Relaxed structures: Im-3m Cs(110) on Pm-3m MgAu(111)

6 cells of Cs(110) on 9 of MgAu(111), with [001] along [2-31]; the film is strained by +4.2% and −1.7% in the plane and −1.7% along its normal. The learned potential PET-MAD placed the film on the substrate, for up to three pairs of terminations. DFT then relaxed up to 6 Å on each side of the interface, with the rest of the substrate held and the rest of the film rigid, and the same atoms of each slab alone.

The interface (Au63Cs18Mg63), relaxed in r2SCAN+rVV10:
144
Lattice="-2.3004 11.9534 0 -13.8026 0 0 0 0 38.4" pbc="T T F"
Mg -13.803 2.656 7.567
Mg -9.202 2.656 7.567
Mg -4.601 2.656 7.567
Mg -11.503 6.64 7.567
Mg -6.902 6.64 7.567
Mg -2.301 6.64 7.567
Mg -13.803 10.625 7.567
Mg -9.202 10.625 7.567
Mg -4.601 10.625 7.567
Au -11.5 1.327 8.43
Au -6.899 1.327 8.43
Au -2.298 1.327 8.43
Au -13.801 5.312 8.43
Au -9.2 5.312 8.43
Au -4.599 5.312 8.43
Au -11.5 9.296 8.43
Au -6.899 9.296 8.43
Au -2.298 9.296 8.43
Mg -9.202 0 9.318
Mg -4.601 0 9.318
Mg -0.001 0 9.318
Mg -11.503 3.984 9.318
Mg -6.902 3.984 9.318
Mg -2.301 3.984 9.318
Mg -13.803 7.968 9.318
Mg -9.202 7.968 9.318
Mg -4.601 7.968 9.318
Au -13.804 2.655 10.359
Au -9.203 2.655 10.359
Au -4.602 2.655 10.359
Au -11.504 6.639 10.359
Au -6.903 6.639 10.359
Au -2.302 6.639 10.359
Au -13.804 10.624 10.359
Au -9.203 10.624 10.359
Au -4.602 10.624 10.359
Mg -11.501 1.327 11.241
Mg -6.9 1.327 11.241
Mg -2.299 1.327 11.241
Mg -13.802 5.312 11.241
Mg -9.201 5.312 11.241
Mg -4.6 5.312 11.241
Mg -11.501 9.296 11.241
Mg -6.9 9.296 11.241
Mg -2.299 9.296 11.241
Au -9.203 -0.001 12.172
Au -4.602 -0.001 12.172
Au -0.001 -0.001 12.172
Au -11.503 3.983 12.172
Au -6.902 3.983 12.172
Au -2.302 3.983 12.172
Au -13.804 7.968 12.172
Au -9.203 7.968 12.172
Au -4.602 7.968 12.172
Mg -13.803 2.656 13.133
Mg -9.202 2.656 13.133
Mg -4.601 2.656 13.133
Mg -11.502 6.641 13.133
Mg -6.901 6.641 13.133
Mg -2.3 6.641 13.133
Mg -13.803 10.625 13.133
Mg -9.202 10.625 13.133
Mg -4.601 10.625 13.133
Au -11.502 1.328 14.072
Au -6.901 1.328 14.072
Au -2.3 1.328 14.072
Au -13.803 5.313 14.072
Au -9.202 5.313 14.072
Au -4.601 5.313 14.072
Au -11.502 9.297 14.072
Au -6.901 9.297 14.072
Au -2.3 9.297 14.072
Mg -9.197 0.004 15.018
Mg -4.596 0.013 15.017
Mg -0.01 0.01 15.021
Mg -11.507 3.99 15.017
Mg -6.89 4 15.019
Mg -2.304 3.993 15.024
Mg -13.805 7.975 15.021
Mg -9.19 7.977 15.019
Mg -4.605 7.983 15.019
Au -13.816 2.677 16.004
Au -9.191 2.682 15.972
Au -4.595 2.681 16.023
Au -11.49 6.663 15.981
Au -6.881 6.665 16.024
Au -2.316 6.669 15.997
Au -9.181 10.648 16.002
Au -13.809 10.651 15.974
Au -4.615 10.65 16.021
Mg -11.512 1.343 16.807
Mg -6.898 1.338 16.817
Mg -13.815 5.327 16.808
Mg -9.19 5.324 16.816
Mg -11.504 9.307 16.803
Mg -2.319 9.314 16.827
Mg -2.31 1.336 16.867
Mg -4.596 5.318 16.869
Mg -6.906 9.301 16.863
Au -11.499 3.995 17.86
Au -6.897 3.966 17.88
Au -2.303 3.957 17.899
Au -4.626 7.949 17.886
Au -13.835 7.968 17.872
Au -9.209 7.953 17.882
Au -11.504 11.95 17.864
Au -6.908 11.93 17.88
Au -2.32 11.944 17.885
Mg -13.769 2.66 18.843
Mg -9.21 2.659 18.795
Mg -2.32 6.627 18.834
Mg -11.536 6.658 18.813
Mg -13.817 10.632 18.796
Mg -9.225 10.615 18.844
Mg -4.585 2.63 18.877
Mg -6.917 6.618 18.884
Mg -4.612 10.614 18.875
Au -11.47 1.331 19.441
Au -13.798 5.322 19.44
Au -11.552 9.316 19.432
Au -6.916 1.312 19.472
Au -9.25 5.318 19.472
Au -2.304 9.277 19.49
Au -2.249 1.312 19.576
Au -4.621 5.262 19.578
Au -6.937 9.272 19.57
Cs -4.674 0.038 21.964
Cs -7.397 3.732 21.998
Cs -2.026 4.101 21.982
Cs -4.555 7.914 21.977
Cs -9.64 7.963 21.967
Cs -15.606 11.818 22.001
Cs -9.152 0.063 26.588
Cs -14.137 2.055 26.588
Cs -5.318 4.048 26.588
Cs -10.303 6.04 26.588
Cs -15.287 8.032 26.588
Cs -6.469 10.024 26.588
Cs -4.742 1.058 30.862
Cs -9.726 3.05 30.862
Cs -14.711 5.042 30.862
Cs -5.892 7.035 30.862
Cs -10.877 9.027 30.862
Cs -15.861 11.019 30.862

The strained slab of Im-3m Cs(110) alone (Cs18), relaxed in r2SCAN+rVV10:
18
Lattice="-2.3004 11.9534 0 -13.8026 0 0 0 0 21.6" pbc="T T F"
Cs -4.8 1.101 6.522
Cs -9.784 3.093 6.522
Cs -14.769 5.085 6.522
Cs -5.95 7.078 6.522
Cs -10.935 9.07 6.522
Cs -15.919 11.062 6.522
Cs -9.209 0.105 10.803
Cs -14.194 2.097 10.803
Cs -5.375 4.089 10.803
Cs -10.36 6.082 10.803
Cs -15.344 8.074 10.803
Cs -6.525 10.066 10.803
Cs -4.799 1.1 15.078
Cs -9.783 3.092 15.078
Cs -14.767 5.084 15.078
Cs -5.949 7.077 15.078
Cs -10.933 9.069 15.078
Cs -15.918 11.061 15.078

The interface (Au63Cs18Mg63), relaxed in r2SCAN+rVV10:
144
Lattice="-2.3004 11.9534 0 -13.8026 0 0 0 0 38.4" pbc="T T F"
Au -11.501 1.326 7.569
Au -6.9 1.326 7.569
Au -2.299 1.326 7.569
Au -13.801 5.311 7.569
Au -9.2 5.311 7.569
Au -4.6 5.311 7.569
Au -11.501 9.295 7.569
Au -6.9 9.295 7.569
Au -2.299 9.295 7.569
Mg -9.201 -0.001 8.185
Mg -4.6 -0.001 8.185
Mg 0.001 -0.001 8.185
Mg -11.501 3.984 8.185
Mg -6.9 3.984 8.185
Mg -2.299 3.984 8.185
Mg -13.802 7.968 8.185
Mg -9.201 7.968 8.185
Mg -4.6 7.968 8.185
Au -13.802 2.657 9.041
Au -9.201 2.657 9.041
Au -4.6 2.657 9.041
Au -11.502 6.641 9.041
Au -6.901 6.641 9.041
Au -2.3 6.641 9.041
Au -13.802 10.626 9.041
Au -9.201 10.626 9.041
Au -4.6 10.626 9.041
Mg -11.502 1.328 10.173
Mg -6.901 1.328 10.173
Mg -2.3 1.328 10.173
Mg -13.802 5.313 10.173
Mg -9.201 5.313 10.173
Mg -4.601 5.313 10.173
Mg -11.502 9.297 10.173
Mg -6.901 9.297 10.173
Mg -2.3 9.297 10.173
Au -9.202 -0.001 11.049
Au -4.601 -0.001 11.049
Au 0 -0.001 11.049
Au -11.502 3.984 11.049
Au -6.901 3.984 11.049
Au -2.3 3.984 11.049
Au -13.803 7.968 11.049
Au -9.202 7.968 11.049
Au -4.601 7.968 11.049
Mg -13.802 2.656 11.947
Mg -9.201 2.656 11.947
Mg -4.6 2.656 11.947
Mg -11.501 6.641 11.947
Mg -6.9 6.641 11.947
Mg -2.299 6.641 11.947
Mg -13.802 10.625 11.947
Mg -9.201 10.625 11.947
Mg -4.6 10.625 11.947
Au -11.502 1.328 12.921
Au -6.901 1.328 12.921
Au -2.3 1.328 12.921
Au -13.803 5.313 12.921
Au -9.202 5.313 12.921
Au -4.601 5.313 12.921
Au -11.502 9.297 12.921
Au -6.901 9.297 12.921
Au -2.3 9.297 12.921
Mg -9.202 0 13.86
Mg -4.601 0 13.86
Mg 0 0 13.86
Mg -11.502 3.985 13.86
Mg -6.901 3.985 13.86
Mg -2.3 3.985 13.86
Mg -13.803 7.969 13.86
Mg -9.202 7.969 13.86
Mg -4.601 7.969 13.86
Au -13.807 2.641 14.828
Au -4.6 2.639 14.782
Au -9.199 2.655 14.845
Au -11.507 6.638 14.835
Au -6.914 6.638 14.834
Au -2.287 6.63 14.783
Au -13.797 10.617 14.784
Au -9.199 10.626 14.848
Au -4.617 10.611 14.838
Mg -4.596 5.31 15.721
Mg -2.297 9.286 15.746
Mg -11.499 1.305 15.784
Mg -6.897 1.329 15.821
Mg -2.306 1.318 15.8
Mg -13.788 5.298 15.81
Mg -9.206 5.305 15.831
Mg -11.499 9.299 15.791
Mg -6.915 9.281 15.829
Au -11.484 3.94 16.608
Au -6.879 4.002 16.597
Au -2.306 3.978 16.6
Au -13.78 7.947 16.618
Au -4.606 7.948 16.582
Au -9.233 7.955 16.614
Au -11.475 11.946 16.621
Au -6.909 11.93 16.623
Au -2.325 11.933 16.604
Mg -4.594 2.619 17.606
Mg -2.288 6.646 17.604
Mg -13.799 10.623 17.597
Mg -13.809 2.712 17.677
Mg -9.164 2.68 17.712
Mg -11.496 6.585 17.707
Mg -6.974 6.674 17.711
Mg -9.146 10.575 17.738
Mg -4.664 10.642 17.711
Au -4.689 5.325 18.513
Au -2.362 9.371 18.571
Au -11.466 1.377 18.657
Au -2.218 1.41 18.741
Au -11.54 9.194 18.699
Au -6.969 1.189 18.824
Au -13.866 5.359 18.835
Au -9.147 5.24 19.13
Au -6.858 9.338 19.172
Mg -13.691 0.035 19.308
Mg -6.801 3.827 19.311
Mg -11.548 4.005 19.342
Mg -2.471 4.093 19.329
Mg -9.194 7.942 19.349
Mg -4.54 7.908 19.267
Mg -11.614 11.795 19.342
Mg -4.502 0.136 19.381
Mg -13.969 8.058 19.351
Cs -9.316 2.47 22.047
Cs -6.588 6.301 22.049
Cs -14.257 2.829 22.088
Cs -11.758 6.955 22.085
Cs -3.811 10.132 22.137
Cs -8.901 10.788 22.122
Cs -0.762 0.63 26.628
Cs -5.747 2.623 26.628
Cs -10.731 4.615 26.628
Cs -1.913 6.607 26.628
Cs -6.897 8.599 26.628
Cs -11.881 10.591 26.628
Cs -10.155 1.625 30.903
Cs -1.336 3.617 30.903
Cs -6.32 5.609 30.903
Cs -11.305 7.602 30.903
Cs -2.486 9.594 30.903
Cs -7.471 11.586 30.903
